Relaxed structures from a DFT study of an adlayer of N(CH3)2 on Si-terminated tetragonal WSi2(112)

They can include metastable forms and reference structures, such as a clean host or a free molecule. Learned potentials proposed many of the starting structures, and made any amorphous part.

A slab (C2H6NSi60W24), relaxed in rev-vdW-DF2 with the first 48 atoms held:
93
Lattice="12.8777 0 0 -3.2607 9.6582 0 0 0 25" pbc="T T F"
Si 3.079 3.092 6
Si 9.518 3.092 6
Si -0.154 6.311 6
Si 6.285 6.311 6
Si 3.051 9.531 6
Si 9.49 9.531 6
Si 5.51 2.3 6.67
Si 11.949 2.3 6.67
Si 2.276 5.519 6.67
Si 8.715 5.519 6.67
Si -0.957 8.739 6.67
Si 5.482 8.739 6.67
W 1.479 1.485 7.322
W 7.918 1.485 7.322
W 4.685 4.705 7.322
W 11.124 4.705 7.322
W 1.451 7.924 7.322
W 7.89 7.924 7.322
Si 3.887 0.671 7.973
Si 10.326 0.671 7.973
Si 0.654 3.89 7.973
Si 7.093 3.89 7.973
Si 3.86 7.109 7.973
Si 10.299 7.109 7.973
Si 3.085 3.098 8.643
Si 9.524 3.098 8.643
Si -0.148 6.317 8.643
Si 6.29 6.317 8.643
Si 3.057 9.537 8.643
Si 9.496 9.537 8.643
W 5.493 2.283 9.294
W 11.932 2.283 9.294
W 2.26 5.503 9.294
W 8.699 5.503 9.294
W -0.973 8.722 9.294
W 5.465 8.722 9.294
Si 1.462 1.468 9.946
Si 7.901 1.468 9.946
Si 4.668 4.688 9.946
Si 11.107 4.688 9.946
Si 1.435 7.907 9.946
Si 7.874 7.907 9.946
Si 3.893 0.676 10.616
Si 10.332 0.676 10.616
Si 0.66 3.896 10.616
Si 7.099 3.896 10.616
Si 3.866 7.115 10.616
Si 10.304 7.115 10.616
W 3.077 3.089 11.269
W 9.522 3.087 11.263
W -0.154 6.311 11.269
W 6.279 6.314 11.265
W 3.049 9.528 11.266
W 9.489 9.529 11.269
Si 5.511 2.298 11.872
Si 11.941 2.301 11.879
Si 2.271 5.519 11.879
Si 8.716 5.521 11.874
Si -0.963 8.74 11.876
Si 5.476 8.74 11.876
Si 1.462 1.454 12.758
Si 7.893 1.458 12.799
Si 4.672 4.667 12.773
Si 11.105 4.676 12.77
Si 1.443 7.895 12.763
Si 7.87 7.896 12.764
W 3.922 0.71 13.183
W 10.355 0.7 13.175
W 0.683 3.921 13.175
W 7.118 3.914 13.167
W 3.89 7.139 13.178
W 10.328 7.142 13.18
Si 3.076 3.038 13.883
Si 9.517 3.055 13.879
Si -0.144 6.266 13.883
Si 6.284 6.273 13.878
Si 3.052 9.509 13.873
Si 9.495 9.491 13.885
Si -0.743 2.221 14.381
Si 2.5 5.41 14.381
Si 8.841 5.474 14.363
Si -0.749 8.657 14.363
Si 5.615 8.704 14.38
Si 5.672 2.289 14.527
N 5.608 2.295 16.251
H 4.286 0.659 16.392
H 6.919 3.933 16.417
C 4.803 1.378 17.041
C 6.33 3.265 17.059
H 4.04 1.926 17.625
H 5.629 3.881 17.653
H 5.437 0.816 17.752
H 7.017 2.757 17.761

A slab (C2H6NSi60W24), relaxed in rev-vdW-DF2 with the first 48 atoms held:
93
Lattice="12.8777 0 0 -3.2607 9.6582 0 0 0 25" pbc="T T F"
Si 3.079 3.092 6
Si 9.518 3.092 6
Si -0.154 6.311 6
Si 6.285 6.311 6
Si 3.051 9.531 6
Si 9.49 9.531 6
Si 5.51 2.3 6.67
Si 11.949 2.3 6.67
Si 2.276 5.519 6.67
Si 8.715 5.519 6.67
Si -0.957 8.739 6.67
Si 5.482 8.739 6.67
W 1.479 1.485 7.322
W 7.918 1.485 7.322
W 4.685 4.705 7.322
W 11.124 4.705 7.322
W 1.451 7.924 7.322
W 7.89 7.924 7.322
Si 3.887 0.671 7.973
Si 10.326 0.671 7.973
Si 0.654 3.89 7.973
Si 7.093 3.89 7.973
Si 3.86 7.109 7.973
Si 10.299 7.109 7.973
Si 3.085 3.098 8.643
Si 9.524 3.098 8.643
Si -0.148 6.317 8.643
Si 6.29 6.317 8.643
Si 3.057 9.537 8.643
Si 9.496 9.537 8.643
W 5.493 2.283 9.294
W 11.932 2.283 9.294
W 2.26 5.503 9.294
W 8.699 5.503 9.294
W -0.973 8.722 9.294
W 5.465 8.722 9.294
Si 1.462 1.468 9.946
Si 7.901 1.468 9.946
Si 4.668 4.688 9.946
Si 11.107 4.688 9.946
Si 1.435 7.907 9.946
Si 7.874 7.907 9.946
Si 3.893 0.676 10.616
Si 10.332 0.676 10.616
Si 0.66 3.896 10.616
Si 7.099 3.896 10.616
Si 3.866 7.115 10.616
Si 10.304 7.115 10.616
W 3.079 3.092 11.269
W 9.512 3.095 11.265
W -0.155 6.31 11.269
W 6.282 6.309 11.266
W 3.049 9.528 11.268
W 9.494 9.525 11.263
Si 5.505 2.299 11.879
Si 11.949 2.301 11.874
Si 2.27 5.521 11.876
Si 8.71 5.521 11.876
Si -0.965 8.739 11.879
Si 5.483 8.737 11.872
Si 7.905 1.448 12.774
Si 1.46 1.456 12.77
Si 4.676 4.676 12.763
Si 11.103 4.676 12.764
Si 1.435 7.893 12.758
Si 7.866 7.897 12.798
W 3.916 0.702 13.175
W 10.352 0.695 13.167
W 0.683 3.923 13.18
W 7.123 3.919 13.178
W 3.894 7.149 13.183
W 10.328 7.139 13.175
Si 3.089 3.047 13.883
Si 9.517 3.053 13.878
Si -0.149 6.272 13.885
Si 6.285 6.29 13.873
Si 3.049 9.476 13.883
Si 9.489 9.494 13.879
Si 5.733 2.191 14.381
Si 12.073 2.256 14.363
Si 2.483 5.439 14.363
Si 8.849 5.484 14.38
Si -0.772 8.661 14.381
Si 5.648 8.726 14.527
N 5.576 8.738 16.251
H 10.142 0.723 16.415
H 4.269 7.091 16.396
C 4.752 7.837 17.04
C 9.533 0.072 17.056
H 8.814 0.704 17.611
H 3.959 8.394 17.576
H 5.365 7.309 17.792
H 6.935 9.241 17.792

A slab (C2H6NSi60W24), relaxed in rev-vdW-DF2 with the first 48 atoms held:
93
Lattice="12.8777 0 0 -3.2607 9.6582 0 0 0 25" pbc="T T F"
Si 3.079 3.092 6
Si 9.518 3.092 6
Si -0.154 6.311 6
Si 6.285 6.311 6
Si 3.051 9.531 6
Si 9.49 9.531 6
Si 5.51 2.3 6.67
Si 11.949 2.3 6.67
Si 2.276 5.519 6.67
Si 8.715 5.519 6.67
Si -0.957 8.739 6.67
Si 5.482 8.739 6.67
W 1.479 1.485 7.322
W 7.918 1.485 7.322
W 4.685 4.705 7.322
W 11.124 4.705 7.322
W 1.451 7.924 7.322
W 7.89 7.924 7.322
Si 3.887 0.671 7.973
Si 10.326 0.671 7.973
Si 0.654 3.89 7.973
Si 7.093 3.89 7.973
Si 3.86 7.109 7.973
Si 10.299 7.109 7.973
Si 3.085 3.098 8.643
Si 9.524 3.098 8.643
Si -0.148 6.317 8.643
Si 6.29 6.317 8.643
Si 3.057 9.537 8.643
Si 9.496 9.537 8.643
W 5.493 2.283 9.294
W 11.932 2.283 9.294
W 2.26 5.503 9.294
W 8.699 5.503 9.294
W -0.973 8.722 9.294
W 5.465 8.722 9.294
Si 1.462 1.468 9.946
Si 7.901 1.468 9.946
Si 4.668 4.688 9.946
Si 11.107 4.688 9.946
Si 1.435 7.907 9.946
Si 7.874 7.907 9.946
Si 3.893 0.676 10.616
Si 10.332 0.676 10.616
Si 0.66 3.896 10.616
Si 7.099 3.896 10.616
Si 3.866 7.115 10.616
Si 10.304 7.115 10.616
W 3.077 3.089 11.269
W 9.522 3.087 11.263
W -0.154 6.311 11.269
W 6.279 6.314 11.265
W 3.048 9.528 11.266
W 9.489 9.529 11.269
Si 5.511 2.298 11.872
Si 11.941 2.301 11.879
Si 2.271 5.519 11.879
Si 8.716 5.521 11.874
Si -0.963 8.74 11.876
Si 5.476 8.74 11.876
Si 1.462 1.454 12.758
Si 7.892 1.458 12.8
Si 4.672 4.668 12.773
Si 11.104 4.676 12.77
Si 1.444 7.895 12.762
Si 7.869 7.896 12.764
W 3.922 0.71 13.184
W 10.355 0.7 13.175
W 0.683 3.921 13.175
W 7.118 3.914 13.167
W 3.89 7.139 13.178
W 10.328 7.142 13.18
Si 3.076 3.039 13.883
Si 9.517 3.056 13.879
Si -0.144 6.266 13.884
Si 6.283 6.273 13.879
Si 3.051 9.51 13.873
Si 9.495 9.491 13.885
Si -0.743 2.221 14.381
Si 2.5 5.411 14.381
Si 8.84 5.475 14.362
Si -0.747 8.655 14.362
Si 5.613 8.705 14.38
Si 5.668 2.293 14.527
N 5.605 2.3 16.252
H 4.245 0.696 16.393
H 6.953 3.908 16.416
C 4.788 1.395 17.043
C 6.353 3.251 17.059
H 4.045 1.957 17.64
H 5.415 0.81 17.741
H 5.669 3.879 17.66
H 7.033 2.725 17.755

A slab (C2H6NSi60W24), relaxed in rev-vdW-DF2 with the first 48 atoms held:
93
Lattice="12.8777 0 0 -3.2607 9.6582 0 0 0 25" pbc="T T F"
Si 3.079 3.092 6
Si 9.518 3.092 6
Si -0.154 6.311 6
Si 6.285 6.311 6
Si 3.051 9.531 6
Si 9.49 9.531 6
Si 5.51 2.3 6.67
Si 11.949 2.3 6.67
Si 2.276 5.519 6.67
Si 8.715 5.519 6.67
Si -0.957 8.739 6.67
Si 5.482 8.739 6.67
W 1.479 1.485 7.322
W 7.918 1.485 7.322
W 4.685 4.705 7.322
W 11.124 4.705 7.322
W 1.451 7.924 7.322
W 7.89 7.924 7.322
Si 3.887 0.671 7.973
Si 10.326 0.671 7.973
Si 0.654 3.89 7.973
Si 7.093 3.89 7.973
Si 3.86 7.109 7.973
Si 10.299 7.109 7.973
Si 3.085 3.098 8.643
Si 9.524 3.098 8.643
Si -0.148 6.317 8.643
Si 6.29 6.317 8.643
Si 3.057 9.537 8.643
Si 9.496 9.537 8.643
W 5.493 2.283 9.294
W 11.932 2.283 9.294
W 2.26 5.503 9.294
W 8.699 5.503 9.294
W -0.973 8.722 9.294
W 5.465 8.722 9.294
Si 1.462 1.468 9.946
Si 7.901 1.468 9.946
Si 4.668 4.688 9.946
Si 11.107 4.688 9.946
Si 1.435 7.907 9.946
Si 7.874 7.907 9.946
Si 3.893 0.676 10.616
Si 10.332 0.676 10.616
Si 0.66 3.896 10.616
Si 7.099 3.896 10.616
Si 3.866 7.115 10.616
Si 10.304 7.115 10.616
W 3.078 3.09 11.269
W 9.515 3.089 11.266
W -0.15 6.306 11.263
W 6.282 6.309 11.268
W 3.052 9.531 11.269
W 9.485 9.534 11.265
Si 5.503 2.301 11.876
Si 11.943 2.301 11.876
Si 2.268 5.52 11.879
Si 8.716 5.517 11.872
Si -0.956 8.74 11.874
Si 5.477 8.738 11.879
Si 1.458 1.457 12.764
Si 7.91 1.456 12.763
Si 4.668 4.674 12.758
Si 11.098 4.678 12.8
Si 1.432 7.895 12.77
Si 7.877 7.887 12.773
W 3.916 0.704 13.18
W 10.356 0.7 13.178
W 0.683 3.919 13.175
W 7.127 3.929 13.183
W 3.889 7.141 13.175
W 10.324 7.133 13.167
Si 3.084 3.052 13.885
Si 9.518 3.071 13.873
Si -0.155 6.275 13.879
Si 6.282 6.259 13.882
Si 3.062 9.486 13.883
Si 9.489 9.493 13.878
Si 5.716 2.219 14.363
Si 12.079 2.267 14.38
Si 2.461 5.441 14.382
Si 5.704 8.631 14.381
Si -0.833 8.695 14.363
Si 8.874 5.512 14.527
N 8.809 5.518 16.251
H 7.464 3.901 16.391
H 10.144 7.137 16.418
C 7.994 4.609 17.041
C 9.548 6.475 17.06
H 7.242 5.167 17.63
H 8.622 4.035 17.747
H 8.857 7.099 17.658
H 10.229 5.956 17.758

A slab (C2H6NSi60W24), relaxed in rev-vdW-DF2 with the first 48 atoms held:
93
Lattice="12.8777 0 0 -3.2607 9.6582 0 0 0 25" pbc="T T F"
Si 3.079 3.092 6
Si 9.518 3.092 6
Si -0.154 6.311 6
Si 6.285 6.311 6
Si 3.051 9.531 6
Si 9.49 9.531 6
Si 5.51 2.3 6.67
Si 11.949 2.3 6.67
Si 2.276 5.519 6.67
Si 8.715 5.519 6.67
Si -0.957 8.739 6.67
Si 5.482 8.739 6.67
W 1.479 1.485 7.322
W 7.918 1.485 7.322
W 4.685 4.705 7.322
W 11.124 4.705 7.322
W 1.451 7.924 7.322
W 7.89 7.924 7.322
Si 3.887 0.671 7.973
Si 10.326 0.671 7.973
Si 0.654 3.89 7.973
Si 7.093 3.89 7.973
Si 3.86 7.109 7.973
Si 10.299 7.109 7.973
Si 3.085 3.098 8.643
Si 9.524 3.098 8.643
Si -0.148 6.317 8.643
Si 6.29 6.317 8.643
Si 3.057 9.537 8.643
Si 9.496 9.537 8.643
W 5.493 2.283 9.294
W 11.932 2.283 9.294
W 2.26 5.503 9.294
W 8.699 5.503 9.294
W -0.973 8.722 9.294
W 5.465 8.722 9.294
Si 1.462 1.468 9.946
Si 7.901 1.468 9.946
Si 4.668 4.688 9.946
Si 11.107 4.688 9.946
Si 1.435 7.907 9.946
Si 7.874 7.907 9.946
Si 3.893 0.676 10.616
Si 10.332 0.676 10.616
Si 0.66 3.896 10.616
Si 7.099 3.896 10.616
Si 3.866 7.115 10.616
Si 10.304 7.115 10.616
W 3.076 3.089 11.266
W 9.517 3.09 11.269
W -0.157 6.309 11.268
W 6.289 6.306 11.263
W 3.046 9.534 11.265
W 9.491 9.531 11.269
Si 5.504 2.301 11.876
Si 11.942 2.301 11.876
Si 2.277 5.518 11.872
Si 8.707 5.52 11.879
Si -0.962 8.738 11.879
Si 5.483 8.74 11.874
Si 1.471 1.456 12.763
Si 7.897 1.457 12.763
Si 4.66 4.678 12.798
Si 11.107 4.674 12.757
Si 1.439 7.886 12.773
Si 7.871 7.895 12.77
W 3.918 0.7 13.178
W 10.355 0.704 13.18
W 0.688 3.929 13.183
W 7.122 3.919 13.175
W 3.885 7.134 13.167
W 10.327 7.141 13.175
Si 3.08 3.071 13.872
Si 9.523 3.052 13.885
Si -0.157 6.257 13.883
Si 6.284 6.275 13.879
Si 3.051 9.492 13.878
Si 9.5 9.486 13.883
Si -0.722 2.218 14.363
Si 5.644 2.264 14.38
Si 8.902 5.44 14.381
Si -0.733 8.629 14.381
Si 5.608 8.693 14.363
Si 2.443 5.505 14.527
N 2.377 5.512 16.251
H 1.082 3.855 16.393
H 3.662 7.171 16.415
C 1.58 4.588 17.041
C 3.077 6.499 17.058
H 0.8 5.129 17.611
H 2.361 7.11 17.64
H 2.215 4.045 17.764
H 3.765 6.008 17.77

A slab (C4H12N2Si60W24), relaxed in rev-vdW-DF2 with the first 48 atoms held:
102
Lattice="12.8777 0 0 -3.2607 9.6582 0 0 0 25" pbc="T T F"
Si 3.079 3.092 6
Si 9.518 3.092 6
Si -0.154 6.311 6
Si 6.285 6.311 6
Si 3.051 9.531 6
Si 9.49 9.531 6
Si 5.51 2.3 6.67
Si 11.949 2.3 6.67
Si 2.276 5.519 6.67
Si 8.715 5.519 6.67
Si -0.957 8.739 6.67
Si 5.482 8.739 6.67
W 1.479 1.485 7.322
W 7.918 1.485 7.322
W 4.685 4.705 7.322
W 11.124 4.705 7.322
W 1.451 7.924 7.322
W 7.89 7.924 7.322
Si 3.887 0.671 7.973
Si 10.326 0.671 7.973
Si 0.654 3.89 7.973
Si 7.093 3.89 7.973
Si 3.86 7.109 7.973
Si 10.299 7.109 7.973
Si 3.085 3.098 8.643
Si 9.524 3.098 8.643
Si -0.148 6.317 8.643
Si 6.29 6.317 8.643
Si 3.057 9.537 8.643
Si 9.496 9.537 8.643
W 5.493 2.283 9.294
W 11.932 2.283 9.294
W 2.26 5.503 9.294
W 8.699 5.503 9.294
W -0.973 8.722 9.294
W 5.465 8.722 9.294
Si 1.462 1.468 9.946
Si 7.901 1.468 9.946
Si 4.668 4.688 9.946
Si 11.107 4.688 9.946
Si 1.435 7.907 9.946
Si 7.874 7.907 9.946
Si 3.893 0.676 10.616
Si 10.332 0.676 10.616
Si 0.66 3.896 10.616
Si 7.099 3.896 10.616
Si 3.866 7.115 10.616
Si 10.304 7.115 10.616
W 3.074 3.096 11.262
W 9.513 3.096 11.262
W -0.154 6.31 11.267
W 6.285 6.31 11.268
W 3.054 9.526 11.26
W 9.492 9.526 11.26
Si 5.512 2.302 11.872
Si 11.951 2.302 11.872
Si 2.279 5.512 11.872
Si 8.719 5.512 11.872
Si -0.96 8.739 11.869
Si 5.479 8.738 11.869
Si 1.454 1.459 12.791
Si 7.894 1.461 12.787
Si 4.656 4.682 12.771
Si 11.095 4.682 12.774
Si 1.416 7.907 12.781
Si 7.854 7.908 12.782
W 3.909 0.693 13.165
W 10.348 0.693 13.165
W 0.685 3.916 13.18
W 7.125 3.916 13.18
W 3.895 7.144 13.183
W 10.335 7.144 13.184
Si 3.057 3.083 13.875
Si 9.495 3.083 13.876
Si -0.193 6.303 13.878
Si 6.242 6.304 13.881
Si 3.024 9.519 13.863
Si 9.464 9.516 13.865
Si 5.518 2.36 14.363
Si 11.959 2.354 14.363
Si 2.232 5.675 14.361
Si 8.662 5.685 14.359
Si -0.935 8.857 14.519
Si 5.485 8.876 14.519
N -0.948 8.82 16.247
N 5.474 8.832 16.247
H 10.441 0.394 16.405
H 3.905 0.53 16.41
H 10.338 7.447 16.39
H 3.767 7.606 16.392
C -1.84 7.991 17.039
C 4.539 8.048 17.036
C 6.501 9.476 17.049
C -0.004 9.578 17.053
H -1.269 7.248 17.63
H 5.057 7.225 17.566
H 7.099 8.727 17.604
H -2.425 8.609 17.746
H 0.636 8.901 17.652
H 9.31 0.507 17.786
H 2.726 0.592 17.753
H 4.044 8.683 17.795

A slab (C4H12N2Si60W24), relaxed in rev-vdW-DF2 with the first 48 atoms held:
102
Lattice="12.8777 0 0 -3.2607 9.6582 0 0 0 25" pbc="T T F"
Si 3.079 3.092 6
Si 9.518 3.092 6
Si -0.154 6.311 6
Si 6.285 6.311 6
Si 3.051 9.531 6
Si 9.49 9.531 6
Si 5.51 2.3 6.67
Si 11.949 2.3 6.67
Si 2.276 5.519 6.67
Si 8.715 5.519 6.67
Si -0.957 8.739 6.67
Si 5.482 8.739 6.67
W 1.479 1.485 7.322
W 7.918 1.485 7.322
W 4.685 4.705 7.322
W 11.124 4.705 7.322
W 1.451 7.924 7.322
W 7.89 7.924 7.322
Si 3.887 0.671 7.973
Si 10.326 0.671 7.973
Si 0.654 3.89 7.973
Si 7.093 3.89 7.973
Si 3.86 7.109 7.973
Si 10.299 7.109 7.973
Si 3.085 3.098 8.643
Si 9.524 3.098 8.643
Si -0.148 6.317 8.643
Si 6.29 6.317 8.643
Si 3.057 9.537 8.643
Si 9.496 9.537 8.643
W 5.493 2.283 9.294
W 11.932 2.283 9.294
W 2.26 5.503 9.294
W 8.699 5.503 9.294
W -0.973 8.722 9.294
W 5.465 8.722 9.294
Si 1.462 1.468 9.946
Si 7.901 1.468 9.946
Si 4.668 4.688 9.946
Si 11.107 4.688 9.946
Si 1.435 7.907 9.946
Si 7.874 7.907 9.946
Si 3.893 0.676 10.616
Si 10.332 0.676 10.616
Si 0.66 3.896 10.616
Si 7.099 3.896 10.616
Si 3.866 7.115 10.616
Si 10.304 7.115 10.616
W 3.083 3.087 11.262
W 9.515 3.09 11.263
W -0.153 6.311 11.26
W 6.285 6.311 11.269
W 3.052 9.531 11.269
W 9.484 9.533 11.26
Si 5.5 2.304 11.876
Si 11.95 2.3 11.867
Si 2.275 5.521 11.874
Si 8.713 5.519 11.874
Si -0.956 8.741 11.87
Si 5.475 8.742 11.873
Si 1.448 1.459 12.794
Si 7.905 1.453 12.76
Si 4.662 4.673 12.767
Si 11.103 4.67 12.803
Si 1.428 7.896 12.768
Si 7.886 7.885 12.771
W 3.914 0.701 13.18
W 10.361 0.708 13.184
W 0.678 3.91 13.164
W 7.124 3.926 13.179
W 3.889 7.141 13.178
W 10.326 7.13 13.169
Si 3.072 3.055 13.878
Si 9.511 3.056 13.861
Si 6.285 6.248 13.886
Si -0.164 6.274 13.874
Si 3.056 9.483 13.884
Si 9.477 9.506 13.867
Si 5.711 2.219 14.363
Si 2.393 5.479 14.359
Si 5.728 8.623 14.352
Si -0.894 8.741 14.355
Si 12.056 2.331 14.52
Si 8.936 5.452 14.522
N 11.996 2.333 16.248
N 8.871 5.458 16.252
H 10.677 0.696 16.388
H 7.743 3.684 16.407
H 0.417 3.981 16.411
H 10.002 7.225 16.407
C 11.179 1.427 17.036
C 8.111 4.503 17.04
C 9.432 6.537 17.047
C -0.19 3.327 17.052
H 7.236 4.984 17.519
H 10.4 1.981 17.596
H -0.911 3.957 17.608
H 8.634 7.114 17.556
H 11.8 0.88 17.771
H 0.477 2.842 17.789
H 8.742 4.074 17.841
H 10.11 6.139 17.825

A slab (C4H12N2Si60W24), relaxed in rev-vdW-DF2 with the first 48 atoms held:
102
Lattice="12.8777 0 0 -3.2607 9.6582 0 0 0 25" pbc="T T F"
Si 3.079 3.092 6
Si 9.518 3.092 6
Si -0.154 6.311 6
Si 6.285 6.311 6
Si 3.051 9.531 6
Si 9.49 9.531 6
Si 5.51 2.3 6.67
Si 11.949 2.3 6.67
Si 2.276 5.519 6.67
Si 8.715 5.519 6.67
Si -0.957 8.739 6.67
Si 5.482 8.739 6.67
W 1.479 1.485 7.322
W 7.918 1.485 7.322
W 4.685 4.705 7.322
W 11.124 4.705 7.322
W 1.451 7.924 7.322
W 7.89 7.924 7.322
Si 3.887 0.671 7.973
Si 10.326 0.671 7.973
Si 0.654 3.89 7.973
Si 7.093 3.89 7.973
Si 3.86 7.109 7.973
Si 10.299 7.109 7.973
Si 3.085 3.098 8.643
Si 9.524 3.098 8.643
Si -0.148 6.317 8.643
Si 6.29 6.317 8.643
Si 3.057 9.537 8.643
Si 9.496 9.537 8.643
W 5.493 2.283 9.294
W 11.932 2.283 9.294
W 2.26 5.503 9.294
W 8.699 5.503 9.294
W -0.973 8.722 9.294
W 5.465 8.722 9.294
Si 1.462 1.468 9.946
Si 7.901 1.468 9.946
Si 4.668 4.688 9.946
Si 11.107 4.688 9.946
Si 1.435 7.907 9.946
Si 7.874 7.907 9.946
Si 3.893 0.676 10.616
Si 10.332 0.676 10.616
Si 0.66 3.896 10.616
Si 7.099 3.896 10.616
Si 3.866 7.115 10.616
Si 10.304 7.115 10.616
W 3.085 3.087 11.263
W 9.512 3.096 11.27
W -0.161 6.315 11.266
W 6.288 6.31 11.271
W 3.048 9.531 11.268
W 9.497 9.525 11.259
Si 5.502 2.304 11.877
Si 11.948 2.3 11.879
Si 2.28 5.52 11.877
Si 8.709 5.518 11.875
Si -0.962 8.739 11.876
Si 5.475 8.742 11.89
Si 7.91 1.444 12.765
Si 1.458 1.46 12.785
Si 4.669 4.674 12.779
Si 11.117 4.665 12.766
Si 1.432 7.894 12.753
Si 7.884 7.901 12.759
W 3.916 0.698 13.175
W 10.358 0.693 13.156
W 0.68 3.915 13.16
W 7.123 3.923 13.186
W 3.883 7.136 13.163
W 10.329 7.138 13.184
Si 3.074 3.05 13.879
Si 9.53 3.007 13.891
Si -0.149 6.265 13.877
Si 6.288 6.288 13.865
Si 3.062 9.456 13.886
Si 9.479 9.496 13.858
Si 5.747 2.171 14.366
Si 8.947 5.39 14.362
Si 2.416 5.48 14.363
Si -0.81 8.69 14.374
Si -0.709 2.225 14.523
Si 5.778 8.633 14.531
H 8.923 1.114 16.321
N -0.646 2.186 16.252
N 5.554 8.666 16.259
H 0.185 4.117 16.371
H 11.38 0.263 16.465
H 5.334 6.583 16.533
C 8.496 0.279 16.896
H 7.399 0.432 16.962
C -0.063 3.271 17.026
C 5.034 7.53 17.004
C 11.883 1.033 17.066
H 3.925 7.544 17.06
H -0.09 0.585 17.522
H 0.864 2.945 17.537
H -0.772 3.622 17.798
H 8.905 0.309 17.921
H 11.204 1.328 17.886
H 5.431 7.544 18.034

A slab (C4H12N2Si60W24), relaxed in rev-vdW-DF2 with the first 48 atoms held:
102
Lattice="12.8777 0 0 -3.2607 9.6582 0 0 0 25" pbc="T T F"
Si 3.079 3.092 6
Si 9.518 3.092 6
Si -0.154 6.311 6
Si 6.285 6.311 6
Si 3.051 9.531 6
Si 9.49 9.531 6
Si 5.51 2.3 6.67
Si 11.949 2.3 6.67
Si 2.276 5.519 6.67
Si 8.715 5.519 6.67
Si -0.957 8.739 6.67
Si 5.482 8.739 6.67
W 1.479 1.485 7.322
W 7.918 1.485 7.322
W 4.685 4.705 7.322
W 11.124 4.705 7.322
W 1.451 7.924 7.322
W 7.89 7.924 7.322
Si 3.887 0.671 7.973
Si 10.326 0.671 7.973
Si 0.654 3.89 7.973
Si 7.093 3.89 7.973
Si 3.86 7.109 7.973
Si 10.299 7.109 7.973
Si 3.085 3.098 8.643
Si 9.524 3.098 8.643
Si -0.148 6.317 8.643
Si 6.29 6.317 8.643
Si 3.057 9.537 8.643
Si 9.496 9.537 8.643
W 5.493 2.283 9.294
W 11.932 2.283 9.294
W 2.26 5.503 9.294
W 8.699 5.503 9.294
W -0.973 8.722 9.294
W 5.465 8.722 9.294
Si 1.462 1.468 9.946
Si 7.901 1.468 9.946
Si 4.668 4.688 9.946
Si 11.107 4.688 9.946
Si 1.435 7.907 9.946
Si 7.874 7.907 9.946
Si 3.893 0.676 10.616
Si 10.332 0.676 10.616
Si 0.66 3.896 10.616
Si 7.099 3.896 10.616
Si 3.866 7.115 10.616
Si 10.304 7.115 10.616
W 3.074 3.096 11.262
W 9.513 3.096 11.262
W -0.154 6.31 11.268
W 6.285 6.31 11.268
W 3.054 9.526 11.26
W 9.492 9.527 11.26
Si 5.512 2.302 11.872
Si 11.951 2.302 11.872
Si 2.279 5.512 11.872
Si 8.718 5.512 11.872
Si -0.96 8.739 11.869
Si 5.479 8.739 11.869
Si 1.455 1.46 12.789
Si 7.894 1.46 12.789
Si 4.656 4.682 12.773
Si 11.095 4.682 12.773
Si 1.415 7.908 12.782
Si 7.854 7.907 12.782
W 3.909 0.693 13.165
W 10.348 0.693 13.165
W 0.685 3.916 13.18
W 7.124 3.916 13.18
W 3.895 7.144 13.184
W 10.334 7.144 13.184
Si 3.057 3.083 13.875
Si 9.496 3.083 13.876
Si -0.194 6.303 13.88
Si 6.245 6.304 13.88
Si 3.025 9.517 13.863
Si 9.463 9.517 13.864
Si 5.521 2.355 14.363
Si 11.96 2.356 14.363
Si 2.229 5.678 14.36
Si 8.668 5.677 14.36
Si -0.944 8.866 14.519
Si 5.494 8.867 14.52
N -0.96 8.83 16.247
N 5.477 8.829 16.248
H 3.941 0.479 16.409
H 10.392 0.461 16.411
H 3.825 7.529 16.387
H 10.275 7.518 16.389
C -1.875 8.024 17.038
C 4.553 8.032 17.037
C 0.018 9.543 17.052
C 6.46 9.534 17.054
H -1.329 7.25 17.611
H 5.093 7.257 17.614
H 0.641 8.836 17.635
H 7.071 8.822 17.642
H 2.78 0.566 17.766
H 9.226 0.566 17.763
H -2.426 8.656 17.759
H 4.003 8.67 17.755
